Relaxed structures from a DFT study of Mo(CO)6 adsorbed on amorphous SiO2 with 4.1 F per nm²

They can include metastable forms and reference structures, such as a clean host or a free molecule. Learned potentials proposed many of the starting structures, and made any amorphous part.

A slab (C6F6H6MoO60Si29), relaxed in r2SCAN+rVV10 with the first 34 atoms held:
108
Lattice="12.0481 0 0 -0.1842 12.0409 0 0 0 31" pbc="T T F"
H 6.495 8.504 5
H 1.397 2.37 5.221
H 5.891 4.253 5.189
H 11.44 11.547 5.236
O 0.269 11.591 5.618
O 0.771 2.226 5.933
O 8.161 3.645 6.092
H 10.633 4.226 6.212
Si 6.606 3.958 6.436
Si 6.571 8.685 6.449
Si 0.771 0.764 6.654
O 7.192 10.182 6.744
H 2.94 4.14 6.884
Si 9.444 3.98 7.027
O 5.941 2.668 7.147
O 7.549 7.546 7.092
O 5.076 8.57 7.086
O 2.237 0.405 7.21
O 6.488 5.182 7.481
O 9.145 0.083 7.704
O 11.695 0.874 7.784
O 9.067 5.368 7.81
O 3.884 10.753 7.875
O 9.703 2.679 7.951
Si 7.654 6.183 7.968
Si 7.948 10.878 8
Si 3.326 0.06 8.346
Si 10.2 1.178 8.301
Si 4.285 9.267 8.312
O 8.806 9.659 8.647
O 2.967 8.441 8.835
O 6.863 11.426 9.101
O 5.329 9.28 9.562
O 2.308 11.819 9.685
Si 3.005 4.296 8.332
O 2.982 5.89 8.479
O 4.469 1.167 8.66
Si 5.357 2.519 8.662
O 4.38 3.753 8.985
O 1.8 3.582 9.15
O 7.306 6.462 9.517
Si 2.841 7.028 9.585
O 6.535 2.629 9.785
O 10.349 1.097 9.902
Si 9.187 9.48 10.221
O 1.4 6.816 10.308
O 10.669 10.021 10.487
O 11.744 3.274 10.576
O 4.126 7.036 10.586
O 9.054 3.183 10.747
Si 1.313 3.314 10.676
O 9.005 7.965 10.741
Si 7.105 11.493 10.707
Si 10.461 2.361 10.918
Si 4.969 8.398 10.922
Si 7.618 2.449 10.973
Si 7.661 7.083 10.956
Si 2.007 0.295 11.134
O 7.95 0.872 11.055
O 8.158 10.356 11.099
O 1.983 1.927 11.216
O 0.317 11.83 11.345
O 6.405 7.953 11.524
O 1.723 4.588 11.629
O 5.85 11.338 11.723
Si 1.176 6.12 11.761
Si 11.425 10.609 11.787
O 3.99 9.257 11.876
O 7.983 5.916 12.02
O 0.268 9.361 12.297
O 2.748 11.62 12.259
O 10.701 1.816 12.406
O 11.707 6.092 12.368
O 7.13 2.817 12.477
O 1.918 7.175 12.765
O 4.818 4.661 12.901
O 10.375 11.237 12.87
Si 3.353 10.282 12.96
Si 1.132 8.492 13.361
Si 5.897 11.374 13.364
Si 10.268 0.687 13.463
Si 8.526 5.664 13.503
F 9.189 4.235 13.583
Si 7.388 1.907 13.805
O 6.185 0.84 13.895
O 8.741 1.026 13.858
C 4.39 4.388 13.925
Si 11.275 6.522 13.891
O 9.675 6.716 13.924
O 2.264 9.51 13.885
F 7.12 10.517 13.856
O 4.544 10.742 13.937
O 1.025 2.88 14.086
O 0.01 7.864 14.36
F 7.344 5.741 14.523
C 1.881 3.322 14.701
F 11.131 0.821 14.766
F 11.674 5.367 14.882
F 7.291 2.849 15.054
Mo 3.497 4.025 15.743
C 2.847 5.962 15.761
O 2.501 7.049 15.839
C 4.116 2.074 15.981
O 4.403 0.996 16.222
C 5.213 4.618 16.723
O 6.166 4.928 17.265
C 2.481 3.802 17.513
O 1.895 3.698 18.486

A slab (C6F6H6MoO60Si29), relaxed in r2SCAN+rVV10 with the first 34 atoms held:
108
Lattice="12.0481 0 0 -0.1842 12.0409 0 0 0 31" pbc="T T F"
H 6.495 8.504 5
H 1.397 2.37 5.221
H 5.891 4.253 5.189
H 11.44 11.547 5.236
O 0.269 11.591 5.618
O 0.771 2.226 5.933
O 8.161 3.645 6.092
H 10.633 4.226 6.212
Si 6.606 3.958 6.436
Si 6.571 8.685 6.449
Si 0.771 0.764 6.654
O 7.192 10.182 6.744
H 2.94 4.14 6.884
Si 9.444 3.98 7.027
O 5.941 2.668 7.147
O 7.549 7.546 7.092
O 5.076 8.57 7.086
O 2.237 0.405 7.21
O 6.488 5.182 7.481
O 9.145 0.083 7.704
O 11.695 0.874 7.784
O 9.067 5.368 7.81
O 3.884 10.753 7.875
O 9.703 2.679 7.951
Si 7.654 6.183 7.968
Si 7.948 10.878 8
Si 3.326 0.06 8.346
Si 10.2 1.178 8.301
Si 4.285 9.267 8.312
O 8.806 9.659 8.647
O 2.967 8.441 8.835
O 6.863 11.426 9.101
O 5.329 9.28 9.562
O 2.308 11.819 9.685
Si 3.008 4.298 8.332
O 2.997 5.893 8.477
O 4.471 1.165 8.66
Si 5.358 2.518 8.662
O 4.38 3.749 8.986
O 1.799 3.593 9.15
O 7.306 6.462 9.517
Si 2.843 7.027 9.584
O 6.536 2.626 9.785
O 10.348 1.097 9.902
Si 9.187 9.481 10.221
O 1.401 6.811 10.301
O 10.667 10.023 10.488
O 11.744 3.275 10.57
O 4.125 7.04 10.59
O 9.054 3.184 10.747
Si 1.313 3.318 10.675
O 9.005 7.966 10.74
Si 7.105 11.494 10.707
Si 10.462 2.363 10.916
Si 4.97 8.4 10.923
Si 7.619 2.449 10.973
Si 7.661 7.083 10.955
Si 2.005 0.298 11.132
O 7.953 0.872 11.057
O 8.155 10.355 11.099
O 1.985 1.931 11.211
O 0.314 11.838 11.339
O 6.405 7.953 11.524
O 1.72 4.589 11.632
O 5.849 11.342 11.723
Si 1.175 6.122 11.758
Si 11.424 10.615 11.786
O 3.994 9.263 11.878
O 7.986 5.917 12.018
O 0.272 9.37 12.296
O 2.742 11.622 12.259
O 10.706 1.822 12.406
O 11.706 6.097 12.364
O 7.13 2.818 12.477
O 1.916 7.181 12.757
O 4.84 4.693 12.867
O 10.375 11.244 12.869
Si 3.353 10.287 12.96
Si 1.133 8.497 13.359
Si 5.898 11.377 13.365
Si 10.273 0.694 13.463
Si 8.527 5.668 13.502
F 9.187 4.238 13.587
Si 7.393 1.911 13.807
O 6.193 0.841 13.898
O 8.748 1.036 13.863
C 4.42 4.43 13.897
Si 11.276 6.526 13.888
O 9.677 6.72 13.924
O 2.266 9.513 13.884
F 7.118 10.515 13.854
O 4.542 10.752 13.938
O 1.057 2.905 14.11
O 0.011 7.868 14.357
F 7.344 5.75 14.521
C 1.917 3.365 14.706
F 11.142 0.827 14.763
F 11.677 5.371 14.878
F 7.291 2.856 15.054
Mo 3.539 4.092 15.726
C 2.897 6.03 15.724
O 2.56 7.12 15.801
C 4.167 2.147 15.995
O 4.466 1.078 16.256
C 5.258 4.696 16.693
O 6.21 5.01 17.234
C 2.531 3.908 17.504
O 1.948 3.836 18.482
